Relaxed structures from a DFT study of InCl3 adsorbed on Si(100)-(2×1), with one H on each dimer atom

They can include metastable forms and reference structures, such as a clean host or a free molecule. Learned potentials proposed many of the starting structures, and made any amorphous part.

A slab (Cl3H24InSi56), relaxed in r2SCAN+rVV10 with the first 32 atoms held:
84
Lattice="10.8715 0 0 0 10.8715 0 0 0 31" pbc="T T F"
H 0.806 0.806 5.006
H 6.239 0.804 5
H 1.912 1.912 5.006
H 7.35 1.914 5
H 3.524 3.524 5.006
H 8.957 3.522 5
H 4.63 4.63 5.006
H 10.068 4.632 5
H 0.804 6.239 5
H 6.242 6.242 5.006
H 7.348 7.348 5.006
H 1.914 7.35 5
H 3.522 8.957 5
H 8.959 8.959 5.006
H 4.632 10.068 5
H 10.066 10.066 5.006
Si 0 0 5.928
Si 5.436 0 5.928
Si 2.718 2.718 5.928
Si 8.154 2.718 5.928
Si 0 5.436 5.928
Si 5.436 5.436 5.928
Si 2.718 8.154 5.928
Si 8.154 8.154 5.928
Si 4.077 1.359 7.287
Si 9.513 1.359 7.287
Si 1.359 4.077 7.287
Si 6.795 4.077 7.287
Si 4.077 6.795 7.287
Si 9.513 6.795 7.287
Si 1.359 9.513 7.287
Si 6.795 9.513 7.287
Si 8.13 0.025 8.645
Si 5.459 2.695 8.645
Si 10.848 2.742 8.643
Si 8.177 5.412 8.642
Si 2.696 5.458 8.645
Si 0.024 8.13 8.643
Si 5.412 8.177 8.643
Si 2.742 10.849 8.642
Si 1.357 1.356 9.915
Si 4.077 4.077 9.922
Si 6.798 6.798 9.915
Si 9.513 9.513 9.915
Si 6.794 1.361 10.088
Si 9.51 4.076 10.083
Si 1.36 6.794 10.085
Si 4.078 9.516 10.083
Si 2.72 2.708 11.233
Si 5.447 5.434 11.233
Si 8.156 8.155 11.232
Si 0 10.869 11.232
Si 8.155 2.718 11.489
Si 10.863 5.442 11.482
Si 2.712 8.163 11.482
Si 5.436 10.87 11.489
Si 9.591 1.279 12.724
Si 3.993 1.425 12.735
Si 1.405 3.978 12.713
Si 6.729 4.161 12.735
Si 4.177 6.749 12.712
Si 9.432 6.875 12.73
Si 6.875 9.434 12.724
Si 1.279 9.594 12.73
Si 3.251 4.904 13.83
Si 4.952 3.202 13.949
Si 8.662 10.364 13.947
Si 2.207 0.5 13.967
Si 0.498 2.198 13.966
Si 7.655 5.946 13.967
Si 5.956 7.655 13.966
Si 10.366 8.66 13.952
H 2.791 5.368 15.223
H 2.588 0.094 15.348
H 0.087 2.599 15.339
H 8.06 5.564 15.348
H 5.554 8.065 15.339
H 10.747 8.279 15.342
H 8.28 10.747 15.337
H 5.3 2.854 15.352
Cl 2.663 2.68 17.193
In 3.203 4.944 17.187
Cl 5.465 5.496 17.207
Cl 1.645 6.485 17.942

A slab (Cl3H24InSi56), relaxed in r2SCAN+rVV10 with the first 32 atoms held:
84
Lattice="10.8715 0 0 0 10.8715 0 0 0 31" pbc="T T F"
H 0.806 0.806 5.006
H 6.239 0.804 5
H 1.912 1.912 5.006
H 7.35 1.914 5
H 3.524 3.524 5.006
H 8.957 3.522 5
H 4.63 4.63 5.006
H 10.068 4.632 5
H 0.804 6.239 5
H 6.242 6.242 5.006
H 7.348 7.348 5.006
H 1.914 7.35 5
H 3.522 8.957 5
H 8.959 8.959 5.006
H 4.632 10.068 5
H 10.066 10.066 5.006
Si 0 0 5.928
Si 5.436 0 5.928
Si 2.718 2.718 5.928
Si 8.154 2.718 5.928
Si 0 5.436 5.928
Si 5.436 5.436 5.928
Si 2.718 8.154 5.928
Si 8.154 8.154 5.928
Si 4.077 1.359 7.287
Si 9.513 1.359 7.287
Si 1.359 4.077 7.287
Si 6.795 4.077 7.287
Si 4.077 6.795 7.287
Si 9.513 6.795 7.287
Si 1.359 9.513 7.287
Si 6.795 9.513 7.287
Si 8.131 0.023 8.643
Si 5.458 2.694 8.642
Si 10.849 2.741 8.644
Si 8.174 5.416 8.644
Si 2.696 5.459 8.643
Si 0.025 8.132 8.643
Si 5.412 8.178 8.645
Si 2.743 10.846 8.644
Si 1.362 1.356 9.917
Si 4.081 4.079 9.917
Si 6.792 6.798 9.922
Si 9.51 9.509 9.917
Si 6.789 1.353 10.081
Si 9.511 4.079 10.08
Si 1.365 6.801 10.081
Si 4.077 9.512 10.089
Si 2.72 2.718 11.231
Si 5.43 5.442 11.239
Si 8.148 8.16 11.239
Si 0 10.869 11.231
Si 8.143 2.718 11.471
Si 0 5.447 11.471
Si 2.73 8.147 11.495
Si 5.443 10.86 11.495
Si 9.569 1.279 12.707
Si 4.031 1.452 12.729
Si 1.439 4.021 12.707
Si 6.717 4.151 12.716
Si 9.439 6.873 12.717
Si 1.267 9.559 12.73
Si 4.16 6.719 12.752
Si 6.872 9.431 12.751
Si 2.153 0.566 13.821
Si 0.46 2.259 13.912
Si 7.665 5.925 13.934
Si 4.932 3.244 13.958
Si 3.219 4.927 13.953
Si 5.968 7.623 13.963
Si 10.345 8.659 13.959
Si 8.662 10.372 13.953
H 2.428 0.295 15.313
H 0.137 2.581 15.332
H 2.822 5.257 15.349
H 8.051 5.538 15.323
H 8.331 10.768 15.349
H 5.31 2.883 15.352
H 5.636 7.955 15.371
H 10.706 8.281 15.352
Cl 2.742 8.043 16.207
Cl 5.548 10.849 16.224
In 3.38 10.208 16.793
Cl 2.312 0.396 18.549

A slab (Cl3H24InSi56), relaxed in r2SCAN+rVV10 with the first 32 atoms held:
84
Lattice="10.8715 0 0 0 10.8715 0 0 0 31" pbc="T T F"
H 0.806 0.806 5.006
H 6.239 0.804 5
H 1.912 1.912 5.006
H 7.35 1.914 5
H 3.524 3.524 5.006
H 8.957 3.522 5
H 4.63 4.63 5.006
H 10.068 4.632 5
H 0.804 6.239 5
H 6.242 6.242 5.006
H 7.348 7.348 5.006
H 1.914 7.35 5
H 3.522 8.957 5
H 8.959 8.959 5.006
H 4.632 10.068 5
H 10.066 10.066 5.006
Si 0 0 5.928
Si 5.436 0 5.928
Si 2.718 2.718 5.928
Si 8.154 2.718 5.928
Si 0 5.436 5.928
Si 5.436 5.436 5.928
Si 2.718 8.154 5.928
Si 8.154 8.154 5.928
Si 4.077 1.359 7.287
Si 9.513 1.359 7.287
Si 1.359 4.077 7.287
Si 6.795 4.077 7.287
Si 4.077 6.795 7.287
Si 9.513 6.795 7.287
Si 1.359 9.513 7.287
Si 6.795 9.513 7.287
Si 8.13 0.025 8.645
Si 5.459 2.695 8.645
Si 10.848 2.742 8.643
Si 8.177 5.412 8.642
Si 2.696 5.458 8.645
Si 0.024 8.13 8.643
Si 5.412 8.177 8.643
Si 2.742 10.849 8.642
Si 1.356 1.356 9.915
Si 4.077 4.077 9.922
Si 6.798 6.797 9.915
Si 9.513 9.512 9.915
Si 6.793 1.36 10.088
Si 9.51 4.076 10.083
Si 1.36 6.794 10.085
Si 4.078 9.515 10.083
Si 2.72 2.708 11.233
Si 5.446 5.434 11.233
Si 8.156 8.155 11.231
Si -0.001 10.869 11.232
Si 8.155 2.718 11.489
Si 10.862 5.442 11.482
Si 2.712 8.163 11.482
Si 5.436 10.87 11.489
Si 9.591 1.278 12.724
Si 3.993 1.425 12.736
Si 1.405 3.977 12.713
Si 6.729 4.161 12.736
Si 4.176 6.749 12.713
Si 9.432 6.875 12.729
Si 6.875 9.434 12.724
Si 1.279 9.594 12.729
Si 3.25 4.904 13.83
Si 4.951 3.202 13.949
Si 8.662 10.363 13.947
Si 2.207 0.499 13.967
Si 0.498 2.198 13.966
Si 7.655 5.946 13.967
Si 5.956 7.655 13.966
Si 10.366 8.659 13.952
H 2.784 5.369 15.221
H 2.589 0.092 15.348
H 0.087 2.6 15.339
H 8.062 5.565 15.348
H 5.554 8.066 15.339
H 10.748 8.277 15.342
H 8.279 10.746 15.337
H 5.3 2.853 15.352
Cl 2.66 2.682 17.19
In 3.207 4.944 17.181
Cl 5.47 5.489 17.187
Cl 1.665 6.496 17.943
